Relaxed surfaces of BiLu3Mo2O12 (P21/c)

Miller indices refer to the conventional cell with roughly a = 7.6 Å, b = 10.6 Å, c = 11.3 Å, beta = 104.6°. A slab's termination, or an adsorbate's site, needn't be the most stable one. Unless it was free, the lattice is the bulk crystal's, which may come from another functional.

A (100) slab (8 Bi, 24 Lu, 16 Mo and 96 O atoms), relaxed in r2SCAN+U:
144
Lattice="10.6298 0 0 0 11.3451 0 0 0 30.1025" pbc="T T F"
O 9.884 0.15 7.688
O 6.06 5.822 7.688
Bi 1.145 2.114 7.885
O 0.392 4.868 7.901
Bi 4.17 7.787 7.885
O 4.923 10.54 7.901
O 2.543 0.642 8.476
O 2.772 6.314 8.476
O 7.977 4.131 8.698
O 7.967 9.804 8.698
O 2.371 3.55 8.853
O 2.944 9.223 8.853
Mo 6.918 5.47 9.141
Mo 9.027 11.143 9.141
Mo 1.355 5.373 9.222
Mo 3.96 11.046 9.222
O 8.048 1.291 9.505
O 7.896 6.963 9.505
O 0.151 1.875 9.679
O 5.164 7.548 9.679
O 4.773 1.358 9.752
O 0.542 7.031 9.752
Lu 3.952 3.327 10.293
O 5.558 4.854 10.271
Lu 1.363 9 10.293
O 10.387 10.526 10.271
Lu 9.13 3.181 10.372
Lu 6.815 8.853 10.372
O 0.23 4.625 10.586
O 5.085 10.298 10.586
O 2.747 5.116 10.912
O 2.568 10.789 10.912
Lu 6.438 0.904 11.224
O 8.153 4.942 11.203
Lu 9.506 6.576 11.224
O 7.792 10.615 11.203
Lu 1.119 0.941 11.41
Lu 4.196 6.614 11.41
O 2.63 2.472 11.745
O 2.685 8.145 11.745
O 7.922 2.351 11.979
O 8.023 8.023 11.979
O 5.205 2.798 12.224
O 0.11 8.47 12.224
O 10.518 2.673 12.403
O 5.427 8.346 12.403
Lu 1.507 4.32 12.579
Lu 3.808 9.992 12.579
Lu 6.943 4.241 12.798
Lu 9.002 9.914 12.798
O 5.147 0.394 12.922
O 0.168 6.066 12.922
O 10.463 0.225 12.985
O 5.482 5.898 12.985
O 2.626 0.622 13.423
Mo 3.925 1.974 13.406
O 2.689 6.295 13.423
Mo 1.39 7.646 13.406
Mo 9.243 1.934 13.597
Mo 6.702 7.607 13.597
O 8.041 0.525 13.677
O 7.904 6.197 13.677
O 3.325 3.644 13.902
O 1.99 9.316 13.902
O 8.637 3.564 14.12
O 7.308 9.237 14.12
O 0.735 4.012 14.858
O 4.58 9.685 14.858
O 6.105 3.922 15.012
Bi 4.32 5.561 15.002
O 9.84 9.595 15.012
Bi 0.995 11.234 15.002
Bi 6.31 0.027 15.1
O 4.525 1.665 15.091
Bi 9.635 5.699 15.1
O 0.79 7.338 15.091
O 9.895 1.576 15.245
O 6.05 7.248 15.245
O 1.993 2.024 15.982
O 3.322 7.696 15.982
O 7.305 1.944 16.201
O 8.64 7.617 16.201
O 2.589 5.063 16.425
O 2.726 10.736 16.425
Mo 1.387 3.654 16.506
Mo 3.928 9.326 16.506
Mo 6.705 3.614 16.697
O 8.004 4.966 16.68
Mo 9.24 9.287 16.697
O 7.941 10.638 16.68
O 0.167 5.362 17.117
O 5.148 11.035 17.117
O 5.483 5.194 17.18
O 10.462 10.867 17.18
Lu 3.687 1.347 17.305
Lu 1.628 7.019 17.305
Lu 9.123 1.268 17.524
Lu 6.822 6.941 17.524
O 0.112 2.915 17.699
O 5.203 8.587 17.699
O 5.425 2.79 17.879
O 10.52 8.463 17.879
O 2.708 3.237 18.124
O 2.607 8.91 18.124
O 8 3.115 18.358
O 7.945 8.788 18.358
Lu 9.511 4.646 18.692
Lu 6.434 10.319 18.692
O 2.477 0.646 18.9
Lu 4.191 4.684 18.879
O 2.838 6.318 18.9
Lu 1.124 10.357 18.879
O 7.883 0.472 19.191
O 8.062 6.144 19.191
O 10.4 0.962 19.517
O 5.545 6.635 19.517
Lu 1.5 2.407 19.731
Lu 3.815 8.08 19.731
O 5.072 0.734 19.832
Lu 6.678 2.261 19.81
O 0.243 6.407 19.832
Lu 9.266 7.933 19.81
O 10.479 3.713 20.423
O 5.857 4.23 20.351
O 5.466 9.386 20.423
O 10.088 9.902 20.351
O 2.581 4.297 20.598
O 2.733 9.97 20.598
Mo 9.275 0.215 20.88
Mo 6.67 5.887 20.88
Mo 3.712 0.118 20.961
Mo 1.603 5.79 20.961
O 8.259 2.038 21.249
O 7.686 7.71 21.249
O 2.653 1.457 21.405
O 2.662 7.129 21.405
O 8.087 4.946 21.626
O 7.858 10.619 21.626
O 10.238 0.72 22.202
Bi 9.485 3.474 22.217
O 5.707 6.393 22.202
Bi 6.46 9.146 22.217
O 0.745 5.438 22.414
O 4.569 11.111 22.414
